Relaxed structures from a DFT study of atomic Cl adsorbed on a free monolayer of MoSe2

They can include metastable forms and reference structures, such as a clean host or a free molecule. Learned potentials proposed many of the starting structures, and made any amorphous part.

A slab (ClMo16Se32, net moment 1 μB), relaxed in r2SCAN+rVV10 with the first atom held:
49
Lattice="13.2216 0 0 -6.6108 11.4502 0 0 0 20" pbc="T T F"
Se 1.653 0.954 5
Se 4.963 0.953 4.991
Se 8.263 0.951 4.992
Se 11.566 0.951 4.989
Se -0.001 3.818 4.993
Se 3.307 3.82 4.99
Se 6.612 3.816 4.993
Se 9.918 3.816 4.993
Se -1.652 6.68 4.994
Se 1.652 6.678 4.996
Se 4.957 6.68 4.992
Se 8.265 6.679 4.994
Se -3.303 9.538 4.993
Se -0.001 9.541 4.996
Se 3.305 9.541 4.995
Se 6.607 9.538 4.989
Mo 3.323 1.917 6.647
Mo 6.615 1.907 6.649
Mo 9.914 1.905 6.647
Mo 4.959 4.774 6.65
Mo 8.265 4.771 6.649
Mo 6.608 7.631 6.649
Mo -0.015 1.912 6.651
Mo -1.652 4.772 6.65
Mo 1.653 4.768 6.652
Mo -3.304 7.632 6.652
Mo -0.001 7.633 6.652
Mo 3.306 7.632 6.651
Mo -4.962 10.479 6.651
Mo -1.654 10.496 6.653
Mo 1.652 10.495 6.651
Mo 4.96 10.496 6.65
Se 1.645 0.946 8.25
Se 4.969 0.953 8.31
Se 8.265 0.953 8.308
Se 11.56 0.954 8.31
Se -0.004 3.821 8.311
Se 3.31 3.824 8.31
Se 6.613 3.817 8.306
Se 9.916 3.815 8.305
Se -1.653 6.678 8.309
Se 1.653 6.678 8.308
Se 4.958 6.68 8.308
Se 8.263 6.678 8.307
Se -3.302 9.536 8.312
Se 0 9.541 8.309
Se 3.306 9.541 8.308
Se 6.606 9.533 8.311
Cl 1.143 0.668 10.717

A slab (ClMo16Se32, net moment 1 μB), relaxed in r2SCAN+rVV10 with the first atom held:
49
Lattice="13.2216 0 0 -6.6108 11.4502 0 0 0 20" pbc="T T F"
Se 1.653 0.954 5
Se 4.96 0.954 5.001
Se 8.262 0.952 4.998
Se 11.572 0.952 4.993
Se 0.004 3.815 4.993
Se 3.305 3.815 4.996
Se 6.606 3.816 4.995
Se 9.916 3.817 5.005
Se -1.651 6.682 4.998
Se 1.651 6.68 4.998
Se 4.957 6.68 4.998
Se 8.262 6.684 4.995
Se -3.304 9.541 5.001
Se -0.001 9.543 5
Se 3.304 9.543 4.999
Se 6.613 9.543 4.996
Mo -0.002 1.91 6.655
Mo 3.306 1.909 6.656
Mo 6.613 1.91 6.657
Mo 9.921 1.892 6.655
Mo -1.636 4.776 6.655
Mo 1.655 4.769 6.652
Mo 4.954 4.77 6.654
Mo 8.245 4.782 6.652
Mo -3.305 7.631 6.657
Mo -0.001 7.636 6.657
Mo 3.304 7.634 6.654
Mo 6.61 7.638 6.654
Mo -4.958 10.496 6.656
Mo -1.652 10.496 6.657
Mo 1.65 10.497 6.657
Mo 4.961 10.496 6.652
Se 11.573 0.946 8.315
Se 1.652 0.955 8.312
Se 4.958 0.955 8.313
Se 8.262 0.95 8.317
Se 0.01 3.817 8.315
Se 3.304 3.817 8.312
Se 6.6 3.817 8.315
Se 9.925 3.812 8.252
Se -1.65 6.683 8.317
Se 1.654 6.679 8.311
Se 4.956 6.681 8.31
Se 8.258 6.689 8.315
Se -3.306 9.542 8.313
Se 0 9.542 8.315
Se 3.307 9.542 8.311
Se 6.61 9.544 8.312
Cl 10.424 3.535 10.717
